Relaxed structures from a DFT study of Ge on Rh's site at the 1/2⟨110⟩ 60° dislocation in Rh (Fm-3m)

They can include metastable forms and reference structures, such as a clean host or a free molecule. Learned potentials proposed many of the starting structures, and made any amorphous part.

The defect in the dipole's cell (GeRh629), relaxed in PBEsol with the first 429 atoms held:
630
Lattice="40.6923 0 -0.6684 1.2043 26.2167 0.6924 0 0 8.0214" pbc="T T T"
Rh 19.523 1.009 -0.283
Rh 21.156 3.115 -0.21
Rh 19.806 7.525 -0.113
Rh 23.121 18.385 0.141
Rh 27.5 18.365 0.097
Rh 2.021 7.829 0.24
Rh 25.531 20.588 0.215
Rh 30.449 20.615 0.274
Rh 27.092 22.721 0.34
Rh 22.22 22.829 0.285
Rh 23.88 24.935 0.37
Rh 31.973 22.773 0.484
Rh 35.343 20.712 0.672
Rh 36.815 22.917 0.705
Rh 2.701 1.299 0.774
Rh 40.088 20.876 0.786
Rh 41.566 23.092 0.764
Rh 7.524 1.367 0.937
Rh 4.237 3.482 0.891
Rh 40.325 14.306 0.942
Rh 38.699 18.637 0.91
Rh 17.13 1.117 1.041
Rh 12.33 1.321 1.006
Rh 9.119 3.534 1.036
Rh 37.264 16.377 1.008
Rh 21.91 0.917 1.071
Rh 18.78 3.206 1.115
Rh 13.991 3.427 1.091
Rh 5.761 5.64 1.101
Rh 34.191 18.426 1.138
Rh 20.435 5.313 1.179
Rh 15.682 5.508 1.171
Rh 10.679 5.668 1.161
Rh 17.535 7.624 1.223
Rh 13.092 7.872 1.235
Rh 8.712 7.89 1.279
Rh 19.139 9.757 1.275
Rh 14.644 9.988 1.295
Rh 10.167 10.113 1.344
Rh 20.701 11.896 1.32
Rh 16.198 12.118 1.341
Rh 4.257 7.856 1.431
Rh 5.706 10.07 1.444
Rh 7.198 12.293 1.428
Rh 11.697 12.292 1.371
Rh 22.263 14.033 1.359
Rh 17.765 14.255 1.383
Rh 13.247 14.443 1.402
Rh 8.709 14.504 1.432
Rh 23.808 16.174 1.398
Rh 19.325 16.389 1.43
Rh 14.805 16.59 1.442
Rh 29.72 18.397 1.384
Rh 2.382 25.305 1.436
Rh 2.685 12.212 1.54
Rh 4.172 14.444 1.496
Rh 1.112 16.556 1.548
Rh 5.676 16.668 1.478
Rh 10.244 16.691 1.451
Rh 25.307 18.332 1.461
Rh 20.916 18.511 1.486
Rh 16.405 18.732 1.489
Rh 2.59 18.792 1.498
Rh 7.199 18.879 1.478
Rh 11.812 18.861 1.483
Rh 22.987 20.644 1.546
Rh 18.137 20.854 1.539
Rh 4.077 21.012 1.474
Rh 13.427 21.012 1.526
Rh 8.749 21.069 1.501
Rh 5.6 23.218 1.488
Rh 7.151 25.407 1.544
Rh 1.209 9.975 1.613
Rh 28.017 20.592 1.568
Rh 24.642 22.739 1.644
Rh 19.818 22.943 1.608
Rh 15.054 23.141 1.586
Rh 10.326 23.24 1.551
Rh 11.919 25.398 1.622
Rh 32.883 20.661 1.745
Rh 29.538 22.744 1.726
Rh 26.279 24.889 1.735
Rh 21.478 25.03 1.687
Rh 16.687 25.248 1.658
Rh 34.413 22.821 1.972
Rh 0.304 1.219 2.051
Rh 1.797 3.434 2.077
Rh 37.731 20.793 2.1
Rh 39.194 23.009 2.075
Rh 40.692 25.222 2.07
Rh 5.11 1.342 2.204
Rh 40.986 18.722 2.196
Rh 9.931 1.367 2.315
Rh 6.673 3.512 2.323
Rh 3.327 5.594 2.303
Rh 41.111 12.137 2.288
Rh 39.531 16.474 2.272
Rh 36.434 18.532 2.334
Rh 19.523 1.009 2.391
Rh 14.732 1.227 2.363
Rh 16.392 3.313 2.441
Rh 11.568 3.517 2.406
Rh 21.156 3.115 2.464
Rh 18.073 5.403 2.511
Rh 13.223 5.612 2.504
Rh 8.193 5.663 2.482
Rh 19.806 7.525 2.561
Rh 15.296 7.746 2.563
Rh 10.905 7.923 2.589
Rh 16.886 9.868 2.619
Rh 31.955 18.4 2.62
Rh 6.492 7.859 2.666
Rh 7.936 10.096 2.723
Rh 12.404 10.082 2.652
Rh 18.446 12.002 2.666
Rh 13.949 12.223 2.691
Rh 9.446 12.31 2.731
Rh 20.013 14.139 2.709
Rh 15.511 14.36 2.73
Rh 4.946 12.263 2.812
Rh 6.442 14.485 2.795
Rh 10.978 14.492 2.751
Rh 21.568 16.268 2.755
Rh 17.072 16.499 2.775
Rh 3.393 16.621 2.843
Rh 7.96 16.694 2.798
Rh 12.528 16.655 2.783
Rh 23.121 18.385 2.815
Rh 27.5 18.365 2.771
Rh 18.676 18.633 2.826
Rh 4.893 18.845 2.82
Rh 14.114 18.809 2.823
Rh 9.506 18.885 2.816
Rh 1.739 20.95 2.801
Rh 6.413 21.054 2.822
Rh 3.238 23.165 2.794
Rh 4.764 25.371 2.82
Rh 2.021 7.829 2.913
Rh 3.464 10.04 2.855
Rh 1.901 14.385 2.884
Rh 25.531 20.588 2.889
Rh 30.449 20.615 2.948
Rh 20.527 20.749 2.879
Rh 15.775 20.943 2.871
Rh 11.086 21.055 2.852
Rh 17.43 23.051 2.935
Rh 7.963 23.243 2.859
Rh 12.687 23.206 2.908
Rh 9.538 25.418 2.928
Rh 27.092 22.721 3.014
Rh 22.22 22.829 2.959
Rh 23.88 24.935 3.044
Rh 19.08 25.14 3.009
Rh 14.3 25.339 2.979
Rh 31.973 22.773 3.157
Rh 35.343 20.712 3.346
Rh 2.701 1.299 3.447
Rh 36.815 22.917 3.379
Rh 41.566 23.092 3.438
Rh 40.088 20.876 3.459
Rh 7.524 1.367 3.611
Rh 4.237 3.482 3.565
Rh 40.325 14.306 3.616
Rh 38.699 18.637 3.584
Rh 21.91 0.917 3.744
Rh 17.13 1.117 3.714
Rh 12.33 1.321 3.679
Rh 9.119 3.534 3.71
Rh 37.264 16.377 3.682
Rh 18.78 3.206 3.788
Rh 13.991 3.427 3.765
Rh 15.682 5.508 3.845
Rh 5.761 5.64 3.775
Rh 10.679 5.668 3.835
Rh 34.191 18.426 3.811
Rh 20.435 5.313 3.852
Rh 17.535 7.624 3.897
Rh 13.092 7.872 3.909
Rh 19.139 9.757 3.949
Rh 8.712 7.89 3.953
Rh 14.644 9.988 3.969
Rh 10.167 10.113 4.018
Rh 20.7 11.896 3.994
Rh 16.198 12.118 4.015
Rh 11.697 12.292 4.044
Rh 22.263 14.033 4.033
Rh 4.257 7.856 4.105
Rh 5.706 10.07 4.117
Rh 7.198 12.293 4.102
Rh 17.765 14.255 4.057
Rh 13.247 14.443 4.076
Rh 8.709 14.504 4.106
Rh 23.808 16.174 4.072
Rh 19.325 16.389 4.104
Rh 14.805 16.59 4.116
Rh 10.244 16.691 4.125
Rh 25.307 18.332 4.135
Rh 29.72 18.397 4.058
Rh 4.077 21.012 4.148
Rh 2.382 25.305 4.11
Rh 2.685 12.212 4.213
Rh 4.172 14.444 4.17
Rh 1.112 16.556 4.222
Rh 5.676 16.668 4.152
Rh 20.916 18.511 4.16
Rh 16.405 18.732 4.162
Rh 2.59 18.792 4.172
Rh 7.199 18.879 4.152
Rh 11.812 18.861 4.156
Rh 22.987 20.644 4.22
Rh 28.017 20.592 4.242
Rh 18.137 20.854 4.213
Rh 13.427 21.012 4.2
Rh 8.749 21.069 4.175
Rh 5.6 23.218 4.161
Rh 10.326 23.24 4.225
Rh 7.151 25.407 4.217
Rh 1.209 9.975 4.286
Rh 24.642 22.739 4.318
Rh 19.818 22.943 4.282
Rh 15.054 23.141 4.26
Rh 16.687 25.248 4.332
Rh 11.919 25.398 4.295
Rh 32.883 20.661 4.419
Rh 29.538 22.744 4.4
Rh 26.279 24.889 4.408
Rh 21.478 25.03 4.36
Rh 34.413 22.821 4.646
Rh 0.304 1.219 4.725
Rh 39.194 23.009 4.749
Rh 40.692 25.222 4.744
Rh 1.797 3.434 4.751
Rh 37.731 20.793 4.774
Rh 5.11 1.342 4.877
Rh 39.531 16.474 4.946
Rh 40.986 18.722 4.87
Rh 14.732 1.227 5.036
Rh 9.931 1.367 4.989
Rh 6.672 3.512 4.996
Rh 3.327 5.594 4.977
Rh 41.111 12.137 4.962
Rh 36.434 18.532 5.008
Rh 19.523 1.009 5.065
Rh 21.156 3.115 5.138
Rh 16.392 3.313 5.115
Rh 11.568 3.517 5.079
Rh 18.073 5.403 5.184
Rh 13.223 5.612 5.177
Rh 8.193 5.663 5.156
Rh 19.806 7.525 5.234
Rh 15.296 7.746 5.237
Rh 6.492 7.859 5.34
Rh 10.905 7.923 5.263
Rh 16.886 9.868 5.293
Rh 12.404 10.082 5.325
Rh 18.446 12.002 5.34
Rh 31.955 18.4 5.294
Rh 7.936 10.096 5.397
Rh 13.949 12.223 5.365
Rh 9.446 12.31 5.404
Rh 20.013 14.139 5.382
Rh 15.511 14.36 5.403
Rh 10.978 14.492 5.425
Rh 21.568 16.268 5.429
Rh 17.072 16.499 5.448
Rh 27.5 18.365 5.445
Rh 3.464 10.04 5.529
Rh 4.946 12.263 5.486
Rh 6.442 14.485 5.469
Rh 3.393 16.621 5.517
Rh 7.96 16.694 5.472
Rh 12.528 16.655 5.456
Rh 23.121 18.385 5.488
Rh 18.676 18.633 5.5
Rh 4.893 18.845 5.494
Rh 14.114 18.809 5.497
Rh 9.506 18.885 5.49
Rh 1.739 20.95 5.475
Rh 15.775 20.943 5.544
Rh 6.413 21.054 5.496
Rh 11.086 21.055 5.526
Rh 3.238 23.165 5.468
Rh 7.963 23.243 5.533
Rh 4.764 25.371 5.494
Rh 2.021 7.829 5.587
Rh 1.901 14.385 5.557
Rh 25.531 20.588 5.563
Rh 30.449 20.615 5.622
Rh 20.527 20.749 5.552
Rh 22.22 22.829 5.633
Rh 17.43 23.051 5.608
Rh 12.687 23.206 5.582
Rh 9.538 25.418 5.602
Rh 27.091 22.721 5.688
Rh 23.88 24.935 5.718
Rh 19.08 25.14 5.682
Rh 14.3 25.339 5.653
Rh 31.973 22.773 5.831
Rh 35.343 20.712 6.02
Rh 2.701 1.299 6.121
Rh 40.088 20.876 6.133
Rh 36.815 22.917 6.052
Rh 41.566 23.092 6.112
Rh 4.237 3.482 6.239
Rh 7.524 1.367 6.284
Rh 40.325 14.306 6.29
Rh 38.699 18.637 6.258
Rh 21.91 0.917 6.418
Rh 17.13 1.117 6.388
Rh 12.33 1.321 6.353
Rh 13.991 3.427 6.438
Rh 9.119 3.534 6.383
Rh 5.761 5.64 6.449
Rh 37.264 16.377 6.356
Rh 18.78 3.206 6.462
Rh 20.435 5.313 6.526
Rh 15.682 5.508 6.518
Rh 10.679 5.668 6.509
Rh 34.191 18.426 6.485
Rh 17.535 7.624 6.571
Rh 8.712 7.89 6.627
Rh 13.092 7.872 6.583
Rh 19.139 9.757 6.622
Rh 14.644 9.988 6.643
Rh 10.167 10.113 6.691
Rh 20.701 11.896 6.667
Rh 16.198 12.118 6.689
Rh 11.697 12.292 6.718
Rh 22.263 14.033 6.706
Rh 17.765 14.255 6.731
Rh 23.808 16.174 6.746
Rh 29.72 18.397 6.731
Rh 4.257 7.856 6.778
Rh 5.706 10.071 6.791
Rh 7.198 12.293 6.775
Rh 4.172 14.444 6.843
Rh 13.247 14.443 6.75
Rh 8.709 14.504 6.78
Rh 19.325 16.389 6.778
Rh 14.805 16.59 6.79
Rh 5.676 16.668 6.826
Rh 10.244 16.691 6.799
Rh 25.307 18.332 6.808
Rh 20.916 18.511 6.834
Rh 16.405 18.732 6.836
Rh 2.59 18.792 6.846
Rh 7.199 18.879 6.826
Rh 11.812 18.861 6.83
Rh 4.077 21.012 6.821
Rh 8.749 21.069 6.848
Rh 5.6 23.218 6.835
Rh 2.382 25.305 6.784
Rh 2.685 12.212 6.887
Rh 1.112 16.556 6.895
Rh 22.987 20.644 6.893
Rh 28.017 20.592 6.915
Rh 18.137 20.854 6.886
Rh 13.427 21.012 6.874
Rh 15.054 23.141 6.934
Rh 10.326 23.24 6.898
Rh 7.151 25.407 6.891
Rh 1.209 9.975 6.96
Rh 24.642 22.739 6.991
Rh 19.818 22.943 6.956
Rh 21.478 25.03 7.035
Rh 16.687 25.248 7.006
Rh 11.919 25.398 6.969
Rh 32.883 20.661 7.092
Rh 29.538 22.743 7.074
Rh 26.279 24.889 7.082
Rh 34.413 22.821 7.319
Rh 0.304 1.219 7.398
Rh 1.797 3.434 7.424
Rh 37.731 20.793 7.447
Rh 39.194 23.009 7.422
Rh 40.692 25.222 7.417
Rh 40.986 18.722 7.544
Rh 5.11 1.342 7.551
Rh 41.111 12.137 7.635
Rh 39.531 16.474 7.62
Rh 14.732 1.227 7.71
Rh 9.931 1.367 7.662
Rh 6.672 3.512 7.67
Rh 3.327 5.594 7.651
Rh 36.434 18.532 7.681
Rh 16.392 3.313 7.788
Rh 11.568 3.517 7.753
Rh 8.193 5.663 7.829
Rh 18.073 5.403 7.858
Rh 13.223 5.612 7.851
Rh 15.296 7.746 7.911
Rh 10.905 7.924 7.936
Rh 6.492 7.859 8.014
Rh 16.886 9.868 7.967
Rh 12.404 10.082 7.999
Rh 18.446 12.002 8.014
Rh 13.949 12.223 8.038
Rh 31.955 18.4 7.967
Rh 7.936 10.096 8.07
Rh 9.446 12.31 8.078
Rh 20.013 14.139 8.057
Rh 15.511 14.36 8.078
Rh 6.442 14.485 8.143
Rh 10.978 14.492 8.1
Rh 21.568 16.268 8.102
Rh 17.072 16.499 8.123
Rh 7.96 16.694 8.146
Rh 12.528 16.655 8.131
Rh 1.739 20.95 8.149
Rh 3.238 23.165 8.142
Rh 3.464 10.04 8.202
Rh 4.946 12.263 8.16
Rh 1.901 14.385 8.232
Rh 3.393 16.621 8.191
Rh 18.676 18.633 8.174
Rh 4.893 18.845 8.168
Rh 14.114 18.809 8.171
Rh 9.506 18.885 8.164
Rh 20.527 20.749 8.227
Rh 15.775 20.943 8.219
Rh 6.413 21.054 8.171
Rh 11.086 21.055 8.2
Rh 7.963 23.243 8.207
Rh 4.764 25.371 8.168
Rh 17.43 23.051 8.283
Rh 12.687 23.206 8.256
Rh 14.3 25.339 8.327
Rh 9.538 25.418 8.276
Rh 19.08 25.14 8.357
Rh 39.64 9.878 -0.3
Rh 29.058 0.846 -0.17
Rh 24.29 0.858 -0.246
Rh 25.882 3.015 -0.177
Rh 22.782 5.244 -0.15
Rh 38.207 7.617 -0.202
Rh 35.101 9.699 -0.172
Rh 36.581 11.95 -0.235
Rh 33.526 14.046 -0.164
Rh 33.83 0.946 -0.06
Rh 30.611 3.035 -0.111
Rh 35.335 3.163 -0.058
Rh 27.46 5.187 -0.124
Rh 32.134 5.24 -0.095
Rh 36.814 5.38 -0.079
Rh 24.395 7.395 -0.106
Rh 29.012 7.376 -0.098
Rh 33.624 7.465 -0.122
Rh 25.968 9.563 -0.076
Rh 30.535 9.591 -0.1
Rh 21.406 9.666 -0.066
Rh 27.504 11.75 -0.056
Rh 32.038 11.813 -0.119
Rh 29.014 13.965 -0.05
Rh 38.601 1.124 0.007
Rh 40.089 3.337 0.003
Rh 22.964 11.813 -0.026
Rh 24.514 13.964 0.006
Rh 26.045 16.142 0.032
Rh 28.685 24.888 0.439
Rh 33.509 24.954 0.602
Rh 0.867 5.543 0.703
Rh 38.302 25.131 0.701
Rh 40.47 7.723 1.048
Rh 38.846 12.043 1.031
Rh 26.676 0.841 1.122
Rh 23.522 3.05 1.141
Rh 37.373 9.78 1.109
Rh 35.791 14.114 1.095
Rh 31.446 0.884 1.229
Rh 28.24 3.005 1.189
Rh 25.125 5.201 1.197
Rh 29.794 5.195 1.228
Rh 34.471 5.305 1.248
Rh 22.097 7.447 1.226
Rh 26.703 7.369 1.234
Ge 31.314 7.402 1.23
Rh 35.919 7.535 1.185
Rh 32.821 9.641 1.206
Rh 34.314 11.878 1.165
Rh 31.266 13.991 1.238
Rh 32.747 16.216 1.196
Rh 36.211 1.033 1.311
Rh 32.971 3.087 1.255
Rh 37.709 3.246 1.306
Rh 39.172 5.462 1.282
Rh 23.684 9.601 1.267
Rh 28.252 9.561 1.252
Rh 25.234 11.763 1.298
Rh 29.77 11.773 1.255
Rh 26.765 13.945 1.32
Rh 28.275 16.16 1.327
Rh 31.099 24.912 1.846
Rh 35.905 25.035 1.998
Rh 24.29 0.858 2.427
Rh 39.64 9.878 2.373
Rh 36.581 11.949 2.441
Rh 38.059 14.212 2.351
Rh 35.003 16.28 2.437
Rh 29.058 0.846 2.506
Rh 25.882 3.015 2.499
Rh 22.783 5.243 2.523
Rh 27.459 5.187 2.548
Rh 33.618 7.464 2.545
Rh 38.207 7.618 2.471
Rh 35.1 9.699 2.5
Rh 33.526 14.045 2.512
Rh 33.829 0.946 2.613
Rh 30.611 3.034 2.561
Rh 35.335 3.163 2.617
Rh 32.134 5.236 2.576
Rh 36.814 5.38 2.596
Rh 24.396 7.395 2.567
Rh 29.009 7.376 2.571
Rh 25.968 9.563 2.598
Rh 30.534 9.59 2.569
Rh 21.406 9.666 2.607
Rh 27.503 11.75 2.618
Rh 22.964 11.813 2.647
Rh 32.038 11.813 2.553
Rh 29.013 13.965 2.622
Rh 30.506 16.185 2.606
Rh 38.601 1.124 2.68
Rh 40.089 3.338 2.677
Rh 24.514 13.964 2.68
Rh 26.045 16.142 2.706
Rh 28.685 24.888 3.112
Rh 33.508 24.955 3.275
Rh 0.867 5.543 3.376
Rh 38.301 25.131 3.374
Rh 40.469 7.723 3.723
Rh 38.846 12.044 3.705
Rh 26.672 0.837 3.796
Rh 23.522 3.049 3.815
Rh 37.375 9.783 3.782
Rh 34.31 11.869 3.838
Rh 35.793 14.118 3.769
Rh 31.444 0.882 3.902
Rh 28.247 3.013 3.863
Rh 32.976 3.084 3.931
Rh 25.122 5.199 3.871
Rh 29.799 5.203 3.903
Rh 34.469 5.306 3.925
Rh 22.098 7.448 3.902
Rh 26.698 7.371 3.91
Rh 31.317 7.41 3.894
Rh 35.923 7.532 3.858
Rh 23.683 9.601 3.941
Rh 28.253 9.56 3.929
Rh 32.816 9.632 3.88
Rh 29.767 11.778 3.931
Rh 31.267 13.995 3.911
Rh 32.747 16.216 3.869
Rh 36.212 1.032 3.985
Rh 37.71 3.246 3.979
Rh 39.174 5.462 3.955
Rh 25.233 11.764 3.971
Rh 26.764 13.945 3.994
Rh 28.276 16.158 4.002
Rh 31.099 24.912 4.519
Rh 35.905 25.036 4.674
Rh 39.64 9.878 5.047
Rh 38.059 14.212 5.025
Rh 24.29 0.858 5.101
Rh 38.196 7.618 5.146
Rh 36.579 11.949 5.114
Rh 35.003 16.28 5.112
Rh 29.059 0.849 5.179
Rh 25.885 3.016 5.172
Rh 30.613 3.038 5.236
Rh 22.783 5.244 5.197
Rh 27.462 5.189 5.223
Rh 24.407 7.395 5.241
Rh 29.013 7.38 5.247
Rh 33.619 7.46 5.224
Rh 30.532 9.586 5.245
Rh 35.098 9.696 5.175
Rh 32.037 11.81 5.228
Rh 33.527 14.042 5.184
Rh 33.824 0.957 5.287
Rh 35.342 3.162 5.291
Rh 32.137 5.245 5.25
Rh 36.818 5.376 5.269
Rh 25.965 9.568 5.272
Rh 21.406 9.667 5.281
Rh 22.964 11.813 5.321
Rh 27.499 11.751 5.292
Rh 29.016 13.954 5.296
Rh 30.506 16.186 5.28
Rh 38.601 1.124 5.354
Rh 40.089 3.337 5.351
Rh 24.514 13.964 5.353
Rh 26.044 16.142 5.38
Rh 28.685 24.888 5.786
Rh 33.509 24.955 5.949
Rh 38.302 25.131 6.048
Rh 0.868 5.543 6.05
Rh 40.468 7.723 6.394
Rh 38.846 12.044 6.378
Rh 35.793 14.118 6.442
Rh 26.672 0.837 6.468
Rh 23.522 3.049 6.489
Rh 28.248 3.013 6.539
Rh 25.122 5.199 6.546
Rh 35.924 7.533 6.53
Rh 37.375 9.783 6.457
Rh 34.31 11.87 6.515
Rh 32.747 16.216 6.543
Rh 31.444 0.881 6.577
Rh 32.975 3.084 6.601
Rh 29.799 5.204 6.575
Rh 34.469 5.306 6.592
Rh 39.174 5.461 6.63
Rh 22.098 7.447 6.572
Rh 26.699 7.371 6.581
Rh 31.318 7.41 6.587
Rh 23.683 9.601 6.615
Rh 28.253 9.56 6.596
Rh 32.816 9.632 6.553
Rh 25.233 11.764 6.647
Rh 29.768 11.777 6.601
Rh 31.267 13.996 6.585
Rh 36.212 1.032 6.659
Rh 37.709 3.246 6.654
Rh 26.765 13.946 6.667
Rh 28.276 16.158 6.673
Rh 31.099 24.912 7.193
Rh 35.905 25.036 7.345
Rh 38.059 14.212 7.699
Rh 35.003 16.28 7.786
Rh 30.506 16.185 7.954

The defect in the perfect supercell (GeRh242), relaxed in PBEsol with the first 39 atoms held:
243
Lattice="20.8401 0 1.3369 11.5778 19.6482 1.3369 0 0 8.0214" pbc="T T T"
Rh 6.947 6.549 1.337
Rh 8.49 8.733 1.337
Rh 7.719 4.366 2.674
Rh 9.262 6.549 2.674
Rh 6.175 8.733 2.674
Rh 10.806 8.733 2.674
Rh 16.981 10.916 2.674
Rh 21.612 10.916 2.674
Rh 18.525 13.099 2.674
Rh 20.068 15.282 2.674
Rh 6.947 6.549 4.011
Rh 8.49 8.733 4.011
Rh 19.296 10.916 4.011
Rh 23.928 10.916 4.011
Rh 20.84 13.099 4.011
Rh 7.719 4.366 5.348
Rh 9.262 6.549 5.348
Rh 6.175 8.733 5.348
Rh 10.806 8.733 5.348
Rh 16.981 10.916 5.348
Rh 21.612 10.916 5.348
Rh 18.525 13.099 5.348
Rh 20.068 15.282 5.348
Rh 6.947 6.549 6.685
Rh 8.49 8.733 6.685
Rh 19.296 10.916 6.685
Rh 23.928 10.916 6.685
Rh 20.84 13.099 6.685
Rh 7.719 4.366 8.021
Rh 9.262 6.549 8.021
Rh 6.175 8.733 8.021
Rh 10.806 8.733 8.021
Rh 16.981 10.916 8.021
Rh 21.612 10.916 8.021
Rh 18.525 13.099 8.021
Rh 20.068 15.282 8.021
Rh 19.296 10.916 9.358
Rh 23.928 10.916 9.358
Rh 20.84 13.099 9.358
Rh 0.008 0.001 0
Rh 2.323 0.001 1.34
Rh 6.945 0 1.338
Rh 11.574 0 1.337
Rh 16.203 0.001 1.335
Rh 3.862 2.186 1.337
Rh 8.49 2.182 1.337
Rh 13.122 2.183 1.337
Rh 17.75 2.188 1.337
Rh 5.404 4.367 1.337
Rh 10.034 4.367 1.338
Rh 14.666 4.367 1.338
Rh 11.577 6.55 1.337
Rh 16.208 6.553 1.337
Rh 13.122 8.733 1.337
Rh 10.034 10.915 1.337
Rh 14.665 10.917 1.337
Rh 11.579 13.097 1.337
Rh 13.12 15.283 1.337
Rh 4.622 0.001 2.675
Rh 9.262 -0.001 2.675
Rh 13.886 0.001 2.675
Rh 18.525 0.002 2.66
Rh 1.543 2.181 2.674
Rh 6.176 2.183 2.674
Rh 10.804 2.184 2.674
Rh 15.438 2.182 2.678
Rh 20.066 2.181 2.675
Rh 3.087 4.367 2.675
Rh 12.349 4.367 2.673
Rh 16.978 4.373 2.676
Rh 21.612 4.366 2.673
Rh 4.631 6.55 2.674
Rh 13.892 6.551 2.674
Rh 18.526 6.552 2.673
Rh 23.156 6.55 2.675
Rh 15.437 8.732 2.675
Rh 20.068 8.734 2.674
Rh 24.7 8.733 2.674
Rh 7.718 10.915 2.674
Rh 12.349 10.918 2.676
Rh 26.242 10.916 2.674
Rh 9.26 13.097 2.673
Rh 13.894 13.098 2.674
Rh 23.155 13.098 2.674
Rh 27.787 13.097 2.675
Rh 10.808 15.277 2.675
Rh 15.438 15.282 2.673
Rh 24.697 15.281 2.675
Rh 29.331 15.282 2.673
Rh 12.348 17.467 2.678
Rh 16.982 17.465 2.674
Rh 21.611 17.465 2.674
Rh 26.241 17.466 2.673
Rh 30.874 17.463 2.672
Rh 2.322 0.001 4.01
Rh 6.947 0.001 4.01
Rh 11.586 0 4.01
Rh 16.209 0.005 4.01
Rh 3.862 2.186 4.011
Rh 8.49 2.183 4.01
Rh 13.119 2.187 4.011
Rh 17.749 2.181 4.012
Rh 5.404 4.367 4.011
Rh 10.034 4.367 4.011
Rh 14.661 4.368 4.011
Rh 19.294 4.365 4.011
Rh 16.211 6.541 4.011
Rh 20.84 6.55 4.011
Rh 11.577 6.551 4.011
Rh 13.12 8.735 4.011
Rh 17.752 8.733 4.011
Rh 22.384 8.733 4.011
Rh 10.034 10.916 4.011
Rh 14.666 10.915 4.011
Rh 11.575 13.109 4.011
Rh 16.21 13.098 4.011
Rh 25.471 13.099 4.012
Rh 13.126 15.282 4.011
Rh 17.753 15.281 4.011
Rh 22.383 15.281 4.011
Rh 27.015 15.284 4.009
Rh 14.667 17.462 4.011
Rh 19.296 17.465 4.011
Rh 23.925 17.463 4.011
Rh 28.56 17.469 4.012
Rh 11.577 19.646 4.013
Rh 4.635 0.001 5.348
Rh 9.264 0 5.347
Rh 13.885 0 5.346
Rh 1.546 2.184 5.349
Rh 6.176 2.184 5.348
Rh 10.805 2.184 5.348
Rh 15.438 2.183 5.344
Rh 20.066 2.182 5.347
Rh 3.09 4.368 5.347
Rh 12.349 4.367 5.349
Rh 16.979 4.373 5.347
Rh 21.611 4.366 5.35
Rh 4.632 6.551 5.348
Rh 13.892 6.551 5.348
Rh 18.527 6.553 5.349
Rh 23.156 6.551 5.347
Rh 15.437 8.731 5.346
Rh 20.069 8.734 5.348
Rh 24.7 8.733 5.348
Rh 7.718 10.916 5.348
Rh 12.349 10.918 5.346
Rh 26.243 10.916 5.348
Rh 9.261 13.097 5.349
Rh 13.895 13.098 5.348
Rh 23.156 13.099 5.348
Rh 27.787 13.1 5.348
Rh 10.808 15.277 5.346
Rh 15.438 15.282 5.349
Rh 24.7 15.283 5.347
Rh 29.333 15.285 5.348
Rh 12.349 17.468 5.344
Rh 16.982 17.465 5.348
Rh 21.611 17.465 5.348
Rh 26.243 17.469 5.348
Rh 30.877 17.469 5.347
Rh 0.006 0.001 5.351
Rh 18.524 0 5.362
Rh 2.32 0.003 6.685
Rh 6.946 0 6.685
Rh 11.574 0 6.685
Rh 16.201 0.001 6.685
Rh 3.859 2.184 6.685
Rh 8.491 2.183 6.684
Rh 13.122 2.183 6.684
Rh 17.752 2.188 6.686
Rh 5.404 4.367 6.685
Rh 10.034 4.366 6.685
Rh 14.666 4.367 6.684
Rh 19.296 4.368 6.686
Rh 11.577 6.55 6.685
Rh 16.208 6.553 6.685
Rh 20.84 6.553 6.684
Rh 13.122 8.732 6.685
Rh 17.753 8.734 6.685
Rh 22.385 8.733 6.685
Rh 10.034 10.915 6.685
Rh 14.665 10.917 6.685
Rh 11.579 13.097 6.685
Rh 16.209 13.1 6.685
Rh 25.471 13.099 6.684
Rh 13.12 15.283 6.684
Rh 17.753 15.282 6.684
Rh 22.383 15.281 6.684
Rh 27.015 15.284 6.686
Rh 14.664 17.466 6.685
Rh 19.296 17.466 6.685
Rh 23.925 17.463 6.685
Rh 28.56 17.47 6.684
Rh 4.634 0.001 8.022
Rh 9.263 0 8.021
Rh 13.889 -0.001 8.021
Ge 18.524 0.001 8.022
Rh 1.546 2.185 8.021
Rh 6.176 2.184 8.021
Rh 10.806 2.184 8.022
Rh 15.436 2.185 8.021
Rh 20.07 2.186 8.021
Rh 3.09 4.368 8.023
Rh 12.35 4.367 8.022
Rh 16.982 4.37 8.022
Rh 21.617 4.374 8.022
Rh 18.524 6.549 8.022
Rh 23.153 6.546 8.022
Rh 4.632 6.551 8.022
Rh 13.893 6.55 8.022
Rh 15.437 8.733 8.022
Rh 20.068 8.733 8.021
Rh 24.698 8.732 8.022
Rh 7.719 10.916 8.022
Rh 12.349 10.916 8.022
Rh 26.244 10.917 8.022
Rh 9.262 13.101 8.022
Rh 13.893 13.1 8.022
Rh 23.155 13.098 8.022
Rh 27.787 13.097 8.021
Rh 10.805 15.28 8.021
Rh 15.437 15.282 8.022
Rh 24.697 15.282 8.02
Rh 29.331 15.282 8.023
Rh 12.35 17.465 8.022
Rh 16.98 17.465 8.022
Rh 21.611 17.465 8.022
Rh 26.241 17.465 8.023
Rh 30.876 17.463 8.023
Rh 19.296 4.369 9.358
Rh 20.84 6.553 9.36
Rh 17.753 8.734 9.358
Rh 22.383 8.732 9.358
Rh 16.209 13.1 9.359
Rh 25.474 13.103 9.359
Rh 17.753 15.282 9.358
Rh 22.383 15.282 9.358
Rh 27.01 15.276 9.358
Rh 14.664 17.467 9.359
Rh 19.296 17.466 9.359
Rh 23.928 17.465 9.359
Rh 28.556 17.464 9.359
